Relaxed point defects in BiTa7O19 (P-6c2)

Each is one defect in a periodic cell, named by the atoms that it adds and removes. Nearby atoms may have rearranged, and its site needn't be the most stable one. Unless it was free, the lattice is the bulk crystal's, which may come from another functional.

One O vacancy (Bi6O113Ta42, charge +2), loosely relaxed in r2SCAN:
161
Lattice="9.3392 5.392 0 0 10.784 0 0 0 20.0554" pbc="T T T"
Ta -0.001 3.596 0.018
Ta 3.11 8.989 0.017
O 5.22 4.879 1.144
O 5.611 12.864 1.14
O 7.84 14.603 1.145
O 1.601 3.823 1.188
O 2.497 7.47 1.162
O 8.745 7.481 1.19
O 4.729 9.213 1.161
O 2.101 10.278 1.163
O 8.335 10.254 1.184
O 3.143 5.509 2.711
O 0.089 10.686 2.717
O 6.103 10.741 2.706
O 0.553 8.193 3.045
O 1.284 1.998 3.132
O 3.922 3.269 3.068
Ta 2.095 3.787 3.119
Ta 5.098 5.21 3.125
O 0.734 5.478 3.138
O 7.1 5.756 3.069
Ta 8.46 7.072 3.122
Ta 2.119 7.202 3.124
O 5.031 7.172 3.05
O 7.34 8.681 3.14
Ta 5.13 9.025 3.127
Ta 8.123 10.687 3.126
Ta 2.068 10.752 3.127
O 3.745 11.543 3.05
O 7.634 12.53 3.07
Ta 5.407 12.593 3.124
Ta 8.186 14.543 3.122
O 3.1 8.985 3.28
O 6.227 3.596 3.369
O 1.957 3.966 4.996
O 4.804 5.184 4.997
O 2.439 6.99 4.969
O 8.694 7.103 4.997
O 5.178 9.405 4.971
O 8.03 10.496 5.005
O 1.723 10.568 4.97
O 5.558 12.352 4.999
O 8.317 14.812 4.995
O 3.115 8.987 6.634
O 6.226 3.593 6.651
O 9.337 8.988 6.767
O 1.575 1.787 6.944
O 3.868 3.11 6.934
Ta 1.985 3.733 6.916
Ta 5.119 5.258 6.9
O 0.782 5.865 6.942
O 6.997 5.861 6.922
Ta 2.255 7.198 6.898
O 4.67 7.192 6.939
Ta 8.466 7.204 6.917
O 0.777 8.528 6.943
O 6.975 8.508 6.947
Ta 5.1 9.14 6.902
Ta 1.996 10.636 6.901
Ta 8.238 10.652 6.921
O 3.889 11.232 6.943
Ta 5.347 12.589 6.9
O 7.814 12.584 6.931
Ta 8.218 14.521 6.898
O 3.113 5.384 7.306
O 9.333 5.396 7.31
O 6.234 10.787 7.309
O 1.629 3.845 8.897
O 5.19 4.861 8.873
O 2.533 7.461 8.868
O 8.739 7.451 8.897
O 4.725 9.245 8.868
O 2.082 10.255 8.869
O 8.308 10.277 8.899
O 5.653 12.85 8.874
O 7.838 14.648 8.873
Ta 0.001 3.595 10.035
Ta 6.227 3.596 10.023
Ta 3.113 8.987 10.021
Bi 3.115 5.382 10.063
Bi 9.332 5.396 10.064
Bi 6.238 10.79 10.068
O 0.578 2.065 11.172
O 4.605 3.859 11.16
O 1.036 4.863 11.171
O 7.264 4.867 11.161
O 3.693 7.458 11.164
O 1.495 9.246 11.162
O 7.722 9.25 11.172
O 4.146 10.256 11.162
O 6.807 12.846 11.163
O -0.001 0.001 12.692
O 3.114 5.393 12.693
O 6.225 10.787 12.691
O 2.338 3.136 13.114
O 5.464 5.87 13.104
O 1.539 7.188 13.107
O 7.768 7.191 13.112
O 5.454 8.527 13.11
O 2.348 11.26 13.104
O 8.574 11.256 13.111
O 4.65 12.582 13.106
O 8.568 13.915 13.109
Ta 0.87 1.8 13.165
Ta 4.233 3.727 13.159
Ta 1.118 5.243 13.165
Ta 7.342 5.247 13.16
Ta 3.987 7.194 13.152
Ta 1.121 9.117 13.151
Ta 7.347 9.123 13.166
Ta 4.226 10.638 13.153
Ta 7.099 12.584 13.16
O 0 3.597 13.385
O 6.226 3.597 13.373
O 3.113 8.989 13.377
O 4.151 4.061 15.041
O 7.669 5.163 15.042
O 3.748 6.962 15.043
O 1.041 9.445 15.042
O 4.547 10.555 15.043
O 6.856 12.346 15.042
O 0.636 1.564 15.051
O 1.44 5.165 15.051
O 7.263 9.448 15.051
O 0 3.597 16.729
O 6.226 3.598 16.713
O 3.112 8.99 16.733
Ta 0.873 1.802 16.92
Ta 4.233 3.724 16.91
Ta 1.115 5.245 16.92
Ta 7.339 5.249 16.91
Ta 3.989 7.195 16.906
Ta 1.119 9.117 16.905
Ta 7.348 9.12 16.921
Ta 4.227 10.64 16.906
Ta 7.102 12.586 16.911
O 2.338 3.138 16.98
O 5.464 5.871 16.976
O 1.538 7.191 16.983
O 7.768 7.191 16.981
O 5.451 8.528 16.982
O 2.35 11.26 16.984
O 8.573 11.255 16.983
O 4.649 12.583 16.976
O 8.567 13.915 16.973
O 3.115 5.398 17.411
O 0.001 10.783 17.409
O 6.222 10.786 17.411
O 0.572 2.054 18.935
O 4.606 3.873 18.915
O 1.046 4.864 18.938
O 7.273 4.86 18.916
O 3.689 7.45 18.933
O 1.488 9.258 18.933
O 7.717 9.259 18.935
O 4.153 10.262 18.935
O 6.796 12.84 18.915
Bi 3.132 5.417 19.942
Bi 0.013 10.759 19.944
Bi 6.196 10.787 19.95
Ta 6.225 3.594 20.051

One Ta vacancy (Bi6O114Ta41, charge -5), relaxed in r2SCAN:
161
Lattice="9.3392 5.392 0 0 10.784 0 0 0 20.0554" pbc="T T T"
Bi 0 0.139 -0.001
Ta 6.225 3.595 0.043
Bi 2.994 5.323 0.001
Bi 6.351 10.712 0
O 1.993 3.789 1.139
O 8.504 7.159 1.139
O 2.521 7.461 1.135
O 4.728 9.233 1.136
O 2.087 10.258 1.137
O 8.173 10.613 1.145
O 5.252 4.847 1.215
O 5.628 12.91 1.214
O 7.796 14.593 1.214
O 3.148 5.407 2.787
O 6.191 10.805 2.791
O 9.336 16.134 2.788
O 1.546 1.768 3.036
Ta 1.981 3.716 2.989
O 0.813 5.843 3.038
Ta 8.446 7.21 2.99
O 6.971 8.542 3.036
Ta 8.25 10.659 2.996
Ta 2.274 7.188 3.116
O 4.69 7.204 3.098
O 0.773 8.494 3.091
Ta 5.092 9.161 3.114
Ta 1.977 10.622 3.116
O 3.864 11.244 3.093
O 3.875 3.103 3.189
Ta 5.129 5.254 3.158
O 6.983 5.855 3.189
O 9.335 8.985 3.224
Ta 5.339 12.602 3.156
O 7.814 12.592 3.191
Ta 8.208 14.507 3.155
O 3.112 8.985 3.344
O 6.225 14.376 3.453
O 2.048 4.043 5.008
O 2.465 7 5.03
O 8.699 6.987 5.008
O 5.153 9.423 5.03
O 1.717 10.536 5.03
O 7.927 10.533 5.011
O 4.789 5.177 5.062
O 5.571 12.34 5.06
O 8.318 14.832 5.061
O -0.001 3.593 6.749
O 6.225 3.595 6.701
O 3.111 8.985 6.733
Ta 1.988 3.769 6.827
Ta 8.495 7.181 6.828
Ta 8.201 10.628 6.831
O 1.563 1.801 6.924
Ta 5.118 5.255 6.913
O 0.772 5.843 6.925
Ta 2.233 7.19 6.896
O 6.997 8.52 6.929
Ta 5.111 9.127 6.894
Ta 2.001 10.656 6.897
Ta 5.353 12.591 6.911
Ta 8.214 14.519 6.912
O 3.877 3.126 6.966
O 7.003 5.85 6.964
O 4.693 7.193 6.977
O 0.759 8.501 6.983
O 3.879 11.251 6.978
O 7.789 12.579 6.961
O 3.109 5.397 7.365
O 0.007 10.782 7.363
O 6.221 10.778 7.366
O 1.629 3.853 8.9
O 5.199 4.865 8.901
O 2.496 7.449 8.903
O 8.747 7.445 8.901
O 4.75 9.223 8.901
O 2.089 10.289 8.901
O 8.299 10.27 8.9
O 5.641 12.856 8.902
O 7.837 14.634 8.901
Bi -0.001 0.073 10.028
Ta 0 3.595 10.028
Ta 6.226 3.595 10.034
Bi 3.049 5.355 10.027
Ta 3.113 8.987 10.021
Bi 6.288 10.748 10.027
O 0.589 2.055 11.156
O 4.585 3.83 11.154
O 1.038 4.878 11.154
O 7.249 4.898 11.152
O 3.697 7.464 11.154
O 1.499 9.241 11.153
O 7.707 9.245 11.155
O 4.138 10.256 11.153
O 6.839 12.843 11.155
O 3.117 5.387 12.692
O 9.332 5.393 12.689
O 6.228 10.792 12.69
O 2.333 3.139 13.131
O 5.469 5.876 13.072
O 1.544 7.186 13.09
Ta 3.987 7.194 13.143
O 7.775 7.193 13.129
O 5.452 8.535 13.095
Ta 1.121 9.116 13.142
Ta 4.225 10.635 13.145
O 8.572 11.249 13.126
O 2.343 11.254 13.09
O 4.644 12.582 13.076
O 8.568 13.911 13.078
Ta 0.844 1.786 13.227
Ta 4.225 3.722 13.158
Ta 1.142 5.228 13.228
Ta 7.343 5.254 13.16
Ta 7.349 9.151 13.224
Ta 7.105 12.578 13.16
O 0 3.597 13.306
O 6.225 3.598 13.322
O 3.112 8.987 13.355
O 0.633 1.597 15.046
O 4.185 4.028 15.025
O 7.622 5.149 15.025
O 1.411 5.15 15.047
O 3.765 6.949 14.994
O 1.024 9.44 14.993
O 7.292 9.436 15.044
O 4.551 10.574 14.996
O 6.867 12.395 15.025
O 3.113 8.99 16.601
O 6.226 3.596 16.711
O 9.337 8.991 16.831
Ta 4.241 3.76 16.939
Ta 7.365 5.219 16.94
O 1.531 7.201 16.867
Ta 3.993 7.206 16.899
O 5.451 8.508 16.864
Ta 1.128 9.106 16.897
Ta 4.209 10.641 16.9
O 2.364 11.268 16.866
Ta 7.066 12.577 16.941
O 2.352 3.173 17.019
O 5.481 5.867 16.963
O 7.793 7.158 17.017
O 8.54 11.261 17.02
O 4.642 12.6 16.964
O 8.556 13.907 16.957
Ta 0.887 1.818 17.065
Ta 1.093 5.255 17.067
Ta 7.346 9.093 17.059
O 3.147 5.416 17.268
O 0.003 10.746 17.268
O 6.19 10.804 17.264
O 3.711 7.52 18.841
O 1.542 9.204 18.84
O 4.085 10.238 18.841
O 0.825 1.772 18.915
O 4.611 3.848 18.919
O 7.251 4.871 18.921
O 1.164 5.232 18.918
O 7.346 9.183 18.91
O 6.82 12.857 18.919
Ta 3.112 8.987 20.012

One Ta vacancy (Bi6O114Ta41, charge -4, atomic moments summing to 0.9 μB), loosely relaxed in r2SCAN:
161
Lattice="9.3392 5.392 0 0 10.784 0 0 0 20.0554" pbc="T T T"
Bi 0.019 0.142 0.013
Bi 6.289 10.749 -0.001
Ta 6.223 14.368 0.041
O 2.015 3.779 1.122
O 8.503 7.154 1.127
O 2.566 7.492 1.13
O 4.772 9.316 1.127
O 2.09 10.27 1.132
O 8.082 10.643 1.136
O 5.238 4.781 1.217
O 5.63 12.809 1.186
O 7.787 14.562 1.211
O 3.149 5.407 2.78
O 9.33 16.126 2.777
O 6.192 10.805 2.851
O 1.533 1.764 3.034
Ta 1.982 3.709 2.968
O 0.804 5.846 2.984
Ta 8.445 7.206 2.976
O 6.97 8.538 3.042
Ta 8.24 10.659 3.019
Ta 2.277 7.186 3.113
O 4.695 7.205 3.077
O 0.782 8.499 3.084
Ta 5.1 9.162 3.14
Ta 1.97 10.618 3.12
O 3.855 11.243 3.107
O 3.869 3.088 3.187
Ta 5.128 5.252 3.165
O 6.977 5.85 3.174
O 9.332 8.99 3.19
Ta 5.328 12.592 3.182
O 7.832 12.589 3.209
Ta 8.209 14.501 3.157
O 3.119 8.984 3.329
O 6.22 14.362 3.432
O 2.04 4.045 4.989
O 2.457 7 5.019
O 8.694 6.989 4.994
O 5.151 9.418 5.04
O 1.713 10.528 5.029
O 7.935 10.531 5.005
O 4.794 5.171 5.056
O 5.567 12.34 5.07
O 8.309 14.831 5.057
O 6.224 3.593 6.701
O 3.11 8.983 6.731
O 9.337 8.984 6.74
Ta 1.985 3.773 6.814
Ta 8.498 7.179 6.82
Ta 8.199 10.624 6.842
O 1.56 1.802 6.913
Ta 5.121 5.254 6.917
O 0.771 5.839 6.922
Ta 2.227 7.191 6.895
O 7 8.524 6.93
Ta 5.111 9.12 6.911
Ta 2.003 10.659 6.897
Ta 5.346 12.594 6.927
Ta 8.212 14.515 6.912
O 3.872 3.127 6.963
O 7.003 5.853 6.96
O 4.698 7.19 6.977
O 0.752 8.492 6.979
O 3.876 11.253 6.985
O 7.788 12.574 6.963
O 3.109 5.398 7.353
O 0.006 10.779 7.358
O 6.218 10.777 7.374
O 1.627 3.855 8.89
O 5.196 4.866 8.899
O 2.495 7.446 8.897
O 8.754 7.445 8.895
O 4.749 9.217 8.905
O 2.083 10.283 8.898
O 8.302 10.267 8.897
O 5.636 12.859 8.908
O 7.833 14.64 8.9
Ta 0.009 3.589 10.028
Ta 6.226 3.602 10.036
Bi 3.044 5.354 10.029
Bi 9.338 5.47 10.026
Ta 3.106 8.982 10.019
Bi 6.291 10.747 10.028
O 4.134 10.257 11.147
O 0.587 2.056 11.165
O 4.587 3.838 11.157
O 1.042 4.872 11.161
O 7.25 4.9 11.157
O 3.69 7.463 11.156
O 1.497 9.242 11.156
O 7.711 9.244 11.158
O 6.843 12.847 11.151
O 3.119 5.389 12.699
O 9.331 5.392 12.701
O 6.227 10.794 12.681
O 2.33 3.142 13.143
O 5.474 5.885 13.075
O 1.541 7.185 13.094
Ta 3.99 7.198 13.143
O 7.779 7.196 13.132
O 5.456 8.538 13.092
Ta 1.124 9.114 13.138
Ta 4.22 10.64 13.128
O 8.57 11.244 13.125
O 2.34 11.258 13.093
O 4.639 12.584 13.068
Ta 7.112 12.581 13.144
O 8.572 13.909 13.079
Ta 0.839 1.786 13.24
Ta 4.222 3.72 13.158
Ta 1.146 5.226 13.237
Ta 7.34 5.258 13.16
Ta 7.351 9.154 13.213
O 0 3.599 13.316
O 6.226 3.599 13.324
O 3.113 8.989 13.354
O 4.19 4.035 15.027
O 7.618 5.155 15.036
O 3.763 6.957 14.998
O 1.031 9.437 14.999
O 4.55 10.577 14.985
O 6.87 12.398 15.016
O 0.627 1.603 15.066
O 1.408 5.153 15.062
O 7.299 9.429 15.05
O 3.123 9.001 16.622
O 6.232 14.375 16.726
O 5.462 8.495 16.848
Ta 4.243 3.769 16.935
Ta 7.368 5.219 16.941
O 1.535 7.208 16.882
Ta 3.999 7.208 16.899
O 9.332 8.99 16.866
Ta 1.128 9.108 16.889
Ta 4.213 10.656 16.873
O 2.375 11.283 16.867
O 4.642 12.608 16.95
Ta 7.07 12.569 16.915
O 2.351 3.186 17.022
O 5.482 5.856 16.97
Ta 7.341 9.101 17.036
O 8.544 11.261 17.011
O 8.56 13.9 16.979
Ta 0.896 1.82 17.085
Ta 1.097 5.256 17.081
O 7.785 7.165 17.071
O 6.19 10.803 17.204
O 3.151 5.424 17.282
O 0.004 10.745 17.271
O 3.734 7.545 18.845
O 1.591 9.254 18.837
O 0.846 1.754 18.931
O 4.604 3.838 18.924
O 7.248 4.813 18.924
O 1.166 5.237 18.93
O 7.278 9.249 18.919
O 4.172 10.29 18.869
O 6.773 12.775 18.928
Bi 2.998 5.305 20.043
Ta 3.121 8.994 20.014

One Bi vacancy (Bi5O114Ta42, charge -3), loosely relaxed in r2SCAN:
161
Lattice="9.3392 5.392 0 0 10.784 0 0 0 20.0554" pbc="T T T"
Bi 6.228 10.783 0.055
O 1.612 3.869 1.143
O 5.185 4.855 1.142
O 2.543 7.453 1.14
O 4.785 9.222 1.144
O 8.299 10.318 1.146
O 5.594 12.813 1.145
O 8.714 7.587 1.192
O 2.209 10.228 1.195
O 7.755 14.536 1.191
O 3.117 5.392 2.687
O 6.224 10.787 2.693
O 9.337 16.171 2.772
O 1.569 1.809 3.056
O 3.871 3.128 3.087
Ta 1.975 3.754 3.116
Ta 5.117 5.242 3.116
O 0.788 5.839 3.092
O 6.985 5.86 3.056
Ta 2.26 7.199 3.118
O 4.677 7.186 3.091
Ta 8.478 7.184 3.064
O 0.773 8.499 3.055
O 6.983 8.526 3.113
Ta 5.099 9.133 3.118
Ta 1.987 10.646 3.068
Ta 8.227 10.635 3.119
O 3.891 11.253 3.116
Ta 5.35 12.594 3.117
O 7.81 12.566 3.117
Ta 8.225 14.523 3.062
O 0 3.595 3.393
O 3.116 8.983 3.387
O 6.224 14.375 3.385
O 2.082 4.051 5.02
O 4.798 5.167 5.018
O 2.469 6.958 5.02
O 8.683 6.988 5.011
O 5.191 9.451 5.029
O 1.712 10.551 5.012
O 7.903 10.554 5.031
O 5.586 12.351 5.027
O 8.284 14.81 5.008
O 0.003 3.599 6.7
O 6.221 3.594 6.701
O 3.117 8.981 6.7
O 1.571 1.801 6.938
Ta 1.992 3.742 6.889
Ta 5.112 5.253 6.888
O 6.999 5.85 6.939
Ta 2.245 7.194 6.89
Ta 8.477 7.193 6.861
O 0.768 8.515 6.942
Ta 5.107 9.137 6.888
Ta 1.996 10.641 6.863
Ta 8.223 10.647 6.889
Ta 5.36 12.583 6.887
Ta 8.216 14.533 6.859
O 3.878 3.12 6.956
O 0.772 5.856 6.953
O 4.688 7.191 6.951
O 6.994 8.514 6.958
O 3.887 11.243 6.954
O 7.795 12.585 6.954
O 0.001 0 7.34
O 3.114 5.392 7.358
O 6.227 10.784 7.371
O 1.625 3.845 8.891
O 5.199 4.88 8.891
O 2.52 7.456 8.891
O 8.757 7.451 8.887
O 4.734 9.246 8.895
O 2.076 10.261 8.886
O 8.307 10.264 8.896
O 5.64 12.847 8.897
O 7.848 14.643 8.886
Bi 0.001 0.001 10.026
Ta 0.002 3.582 10.026
Ta 6.24 3.603 10.025
Bi 3.117 5.392 10.035
Ta 3.103 8.995 10.027
Bi 6.228 10.786 10.018
O 0.582 2.062 11.166
O 4.605 3.853 11.155
O 1.034 4.871 11.154
O 7.266 4.869 11.164
O 3.701 7.456 11.156
O 1.491 9.25 11.165
O 7.714 9.237 11.16
O 4.143 10.271 11.159
O 6.822 12.849 11.161
O 0.001 0.003 12.714
O 3.114 5.394 12.68
O 6.227 10.786 12.693
O 2.339 3.137 13.097
O 5.463 5.864 13.094
O 1.544 7.192 13.095
O 7.77 7.193 13.111
O 5.455 8.526 13.099
O 2.351 11.255 13.108
O 8.578 11.262 13.093
O 4.652 12.582 13.097
O 8.564 13.922 13.113
Ta 0.865 1.798 13.192
Ta 4.232 3.735 13.162
Ta 1.124 5.246 13.163
Ta 7.351 5.24 13.192
Ta 3.983 7.187 13.164
Ta 1.124 9.131 13.19
Ta 7.347 9.124 13.161
Ta 4.235 10.636 13.164
Ta 7.097 12.583 13.162
O 6.224 3.593 13.351
O 3.12 8.989 13.351
O 9.338 8.995 13.351
O 0.658 1.6 15.042
O 4.154 4.058 15.021
O 1.439 5.166 15.022
O 7.63 5.165 15.042
O 3.75 6.96 15.023
O 1.058 9.417 15.042
O 7.262 9.441 15.031
O 4.547 10.564 15.033
O 6.872 12.351 15.032
O 0.002 3.595 16.664
O 6.232 3.599 16.662
O 3.112 8.993 16.665
O 2.354 3.152 16.934
Ta 4.248 3.738 16.931
Ta 1.118 5.231 16.932
O 5.448 5.874 16.937
O 1.543 7.172 16.937
Ta 3.978 7.203 16.933
Ta 7.361 9.136 16.933
Ta 4.234 10.623 16.935
Ta 7.08 12.588 16.934
Ta 0.877 1.789 16.99
Ta 7.353 5.256 16.988
O 7.752 7.204 17
O 5.451 8.544 16.961
Ta 1.107 9.119 16.986
O 8.561 11.241 16.963
O 2.375 11.278 17.002
O 4.675 12.581 16.961
O 8.565 13.895 16.999
O 0.003 0.001 17.273
O 3.116 5.397 17.36
O 6.226 10.786 17.369
O 0.63 2.193 18.861
O 4.558 3.834 18.906
O 7.13 4.838 18.859
O 1.041 4.927 18.909
O 3.746 7.424 18.908
O 1.587 9.151 18.856
O 7.727 9.261 18.912
O 4.155 10.252 18.912
O 6.797 12.846 18.911
Bi 3.115 5.396 19.995
Ta 0 3.541 20.053
Ta 3.064 9.018 20.053
Ta 6.275 14.405 20.052

One interstitial Ta atom (Bi6O114Ta43, charge +5), loosely relaxed in r2SCAN:
163
Lattice="9.3392 5.392 0 0 10.784 0 0 0 20.0554" pbc="T T T"
O 1.669 3.725 1.118
O 2.163 10.357 1.116
O 5.51 12.868 1.119
O 5.17 4.822 1.181
O 2.532 7.503 1.169
O 8.807 7.459 1.178
O 4.708 9.286 1.177
O 8.348 10.232 1.168
O 7.8 14.609 1.169
O -0.001 0.012 2.707
O 3.127 5.378 2.723
O 6.216 10.779 2.721
Ta 1.923 3.835 2.994
Ta 1.944 10.523 2.992
Ta 5.473 12.594 2.994
Ta 5.13 5.272 3.139
O 0.802 5.812 3.092
O 7.004 5.843 3.086
Ta 2.275 7.188 3.123
O 4.682 7.192 3.082
Ta 8.449 7.197 3.136
O 7 8.519 3.07
O 0.795 8.573 3.099
Ta 5.114 9.11 3.133
Ta 8.21 10.62 3.122
O 7.751 12.578 3.094
Ta 8.201 14.55 3.121
O 1.663 1.776 3.281
O 3.813 3.036 3.277
O 3.85 11.325 3.273
O 0.016 3.591 3.367
O 3.113 8.992 3.367
O 6.215 14.367 3.368
O 2.152 3.614 5.012
O 4.805 5.168 5.014
O 2.477 6.962 5.011
O 8.69 6.965 5.012
O 5.197 9.436 5.009
O 7.912 10.547 5.012
O 2.019 10.83 5.012
O 5.168 12.496 5.012
Ta 3.109 12.574 5.009
O 8.292 14.84 5.012
O 1.663 1.773 6.739
O 3.807 3.021 6.744
O 0.019 3.595 6.655
O 6.212 3.589 6.66
O 3.111 8.991 6.652
O 3.856 11.312 6.753
Ta 5.136 5.288 6.89
O 0.802 5.818 6.931
O 7.006 5.851 6.938
Ta 2.277 7.188 6.902
O 4.681 7.201 6.942
Ta 8.45 7.205 6.888
O 7 8.526 6.949
O 0.796 8.578 6.926
Ta 5.11 9.126 6.887
Ta 8.213 10.624 6.903
O 7.752 12.582 6.925
Ta 8.199 14.553 6.902
Ta 1.927 3.834 7.031
Ta 1.94 10.52 7.033
Ta 5.474 12.597 7.03
O 3.13 5.378 7.297
O 9.336 5.406 7.316
O 6.219 10.785 7.305
O 5.172 4.829 8.844
O 8.807 7.461 8.845
O 4.706 9.29 8.847
O 1.67 3.726 8.904
O 2.534 7.503 8.854
O 8.352 10.237 8.856
O 2.161 10.358 8.908
O 5.508 12.872 8.905
O 7.8 14.613 8.855
Ta 6.237 3.636 10.052
Ta 3.145 8.958 10.053
Ta 9.301 8.978 10.053
Bi 3.147 5.381 10.178
Bi 9.336 5.425 10.173
Bi 6.203 10.764 10.176
O 1.036 4.84 11.142
O 7.251 4.912 11.149
O 7.687 9.217 11.148
O 1.518 9.258 11.143
O 6.785 12.863 11.144
O 0.548 2.036 11.169
O 4.601 3.899 11.169
O 3.739 7.441 11.151
O 4.189 10.242 11.169
O 3.109 5.396 12.661
O 0.001 10.779 12.66
O 6.232 10.788 12.66
O 2.339 3.133 13.109
O 5.464 5.87 13.127
O 1.54 7.189 13.084
O 7.765 7.187 13.127
O 5.458 8.525 13.129
O 2.353 11.256 13.105
O 8.575 11.257 13.082
O 4.655 12.584 13.107
O 8.566 13.92 13.086
Ta 0.881 1.799 13.175
Ta 4.231 3.722 13.176
Ta 1.108 5.247 13.164
Ta 7.34 5.251 13.18
Ta 3.996 7.192 13.181
Ta 1.125 9.11 13.162
Ta 7.345 9.112 13.179
Ta 4.227 10.643 13.176
Ta 7.106 12.591 13.163
O 6.225 3.602 13.36
O 3.119 8.987 13.362
O 9.337 8.985 13.358
O 0.622 1.545 15.039
O 4.141 4.076 15.04
O 7.694 5.146 15.039
O 1.423 5.173 15.04
O 3.72 6.94 15.039
O 1.038 9.427 15.039
O 7.267 9.478 15.039
O 4.58 10.554 15.039
O 6.879 12.359 15.039
O 6.225 3.601 16.72
O 3.12 8.986 16.717
O 9.338 8.985 16.72
Ta 0.88 1.799 16.902
Ta 4.23 3.721 16.903
Ta 1.108 5.248 16.915
Ta 7.341 5.249 16.898
Ta 3.996 7.191 16.897
O 5.458 8.524 16.949
Ta 1.125 9.111 16.914
Ta 7.345 9.111 16.898
Ta 4.228 10.642 16.902
Ta 7.107 12.591 16.915
O 2.339 3.131 16.971
O 5.464 5.87 16.951
O 1.54 7.19 16.994
O 7.765 7.186 16.952
O 2.352 11.254 16.972
O 8.577 11.259 16.997
O 4.654 12.583 16.973
O 8.565 13.922 16.993
O 3.109 5.396 17.418
O 0.002 10.78 17.419
O 6.233 10.788 17.418
O 0.549 2.036 18.909
O 4.602 3.899 18.91
O 1.035 4.841 18.937
O 7.251 4.912 18.931
O 3.741 7.44 18.927
O 7.688 9.218 18.928
O 1.52 9.258 18.935
O 4.189 10.242 18.91
O 6.786 12.862 18.935
Bi 3.148 5.381 19.904
Bi 9.336 5.425 19.905
Bi 6.204 10.762 19.901
Ta 6.238 3.635 20.026
Ta 3.145 8.957 20.025
Ta 9.301 8.976 20.025

One interstitial Bi atom (Bi7O114Ta42, charge +5), loosely relaxed in r2SCAN:
163
Lattice="9.3392 5.392 0 0 10.784 0 0 0 20.0554" pbc="T T T"
O 1.66 3.736 1.105
O 2.161 10.351 1.102
O 5.523 12.869 1.105
O 5.182 4.833 1.171
O 2.523 7.504 1.158
O 8.79 7.464 1.167
O 4.711 9.271 1.168
O 8.351 10.241 1.158
O 7.806 14.602 1.156
O 3.124 5.393 2.691
O 9.327 5.397 2.676
O 6.228 10.774 2.693
Ta 1.91 3.861 2.972
Ta 1.927 10.497 2.971
Ta 5.503 12.593 2.975
Ta 5.122 5.264 3.133
O 0.804 5.811 3.08
O 7.008 5.838 3.096
Ta 2.285 7.188 3.119
O 4.675 7.189 3.091
Ta 8.459 7.195 3.131
O 6.999 8.519 3.08
O 0.802 8.582 3.084
Ta 5.114 9.117 3.13
Ta 8.207 10.618 3.118
O 7.748 12.582 3.084
Ta 8.197 14.562 3.118
O 1.605 1.778 3.204
O 3.844 3.091 3.2
O 3.877 11.28 3.205
O 0.003 3.598 3.351
O 3.115 8.982 3.351
O 6.226 14.373 3.35
O 2.102 3.756 5.011
O 4.801 5.149 5.013
O 2.461 6.96 5.011
O 8.707 6.971 5.011
O 5.185 9.443 5.01
O 7.916 10.558 5.012
O 1.914 10.719 5.012
O 5.322 12.474 5.012
Bi 3.112 12.572 5.011
O 8.307 14.828 5.012
O 0.006 3.599 6.672
O 3.114 8.981 6.67
O 6.224 14.376 6.676
O 1.605 1.776 6.818
O 3.84 3.082 6.822
O 3.881 11.273 6.819
Ta 5.126 5.272 6.893
O 0.804 5.811 6.942
O 7.008 5.844 6.926
Ta 2.286 7.187 6.905
O 4.676 7.194 6.932
Ta 8.46 7.199 6.892
O 7.001 8.526 6.942
O 0.801 8.582 6.941
Ta 5.112 9.125 6.891
Ta 8.207 10.617 6.905
O 7.747 12.582 6.936
Ta 8.196 14.56 6.905
Ta 5.503 12.594 7.048
Ta 1.912 3.861 7.053
Ta 1.925 10.495 7.052
O 3.126 5.393 7.33
O 9.326 5.397 7.345
O 6.23 10.776 7.335
O 1.661 3.736 8.918
O 5.184 4.837 8.853
O 2.524 7.503 8.865
O 8.791 7.464 8.855
O 4.71 9.272 8.855
O 8.355 10.245 8.866
O 2.16 10.352 8.922
O 5.522 12.871 8.917
O 7.806 14.605 8.866
Ta 6.244 3.643 10.061
Ta 3.147 8.948 10.062
Ta 9.291 8.978 10.063
Bi 3.148 5.381 10.181
Bi 9.334 5.427 10.177
Bi 6.201 10.761 10.178
O 1.031 4.841 11.147
O 1.518 9.253 11.147
O 6.788 12.865 11.149
O 0.55 2.037 11.172
O 4.601 3.897 11.171
O 7.253 4.921 11.153
O 3.747 7.434 11.155
O 7.677 9.213 11.152
O 4.187 10.243 11.171
O 3.11 5.395 12.661
O 0.002 10.779 12.662
O 6.231 10.787 12.661
O 2.338 3.133 13.111
O 5.464 5.87 13.131
O 1.539 7.187 13.086
O 7.763 7.187 13.131
O 5.457 8.523 13.133
O 2.354 11.257 13.107
O 8.574 11.256 13.084
O 4.655 12.584 13.109
O 8.566 13.919 13.087
Ta 0.882 1.798 13.176
Ta 4.231 3.721 13.177
Ta 1.108 5.247 13.165
Ta 7.342 5.252 13.184
Ta 3.997 7.191 13.184
Ta 1.124 9.108 13.163
Ta 7.343 9.113 13.183
Ta 4.227 10.643 13.177
Ta 7.106 12.59 13.164
O 6.226 3.602 13.362
O 3.119 8.986 13.362
O 9.336 8.984 13.361
O 0.621 1.543 15.039
O 4.14 4.078 15.04
O 7.702 5.146 15.039
O 1.424 5.172 15.04
O 3.716 6.935 15.039
O 1.04 9.428 15.039
O 7.264 9.484 15.039
O 4.582 10.554 15.039
O 6.877 12.358 15.039
O 6.226 3.602 16.717
O 3.121 8.985 16.716
O 9.336 8.985 16.717
Ta 0.881 1.799 16.902
Ta 4.23 3.721 16.903
Ta 1.108 5.249 16.916
Ta 7.342 5.25 16.895
O 5.465 5.87 16.947
Ta 3.997 7.19 16.894
O 7.765 7.187 16.948
O 5.458 8.523 16.946
Ta 1.125 9.111 16.914
Ta 7.343 9.111 16.895
Ta 4.228 10.643 16.9
Ta 7.107 12.591 16.914
O 2.338 3.132 16.969
O 1.54 7.189 16.993
O 2.353 11.255 16.97
O 8.576 11.26 16.995
O 4.653 12.584 16.971
O 8.566 13.922 16.991
O 3.11 5.396 17.417
O 0.002 10.78 17.418
O 6.232 10.788 17.416
O 0.55 2.038 18.906
O 4.602 3.898 18.907
O 1.031 4.843 18.933
O 7.253 4.922 18.927
O 3.749 7.434 18.924
O 7.679 9.216 18.924
O 1.52 9.255 18.931
O 4.188 10.244 18.907
O 6.79 12.865 18.929
Bi 3.149 5.381 19.899
Bi 9.333 5.427 19.901
Bi 6.202 10.76 19.899
Ta 6.245 3.643 20.017
Ta 3.148 8.948 20.015
Ta 9.291 8.978 20.016
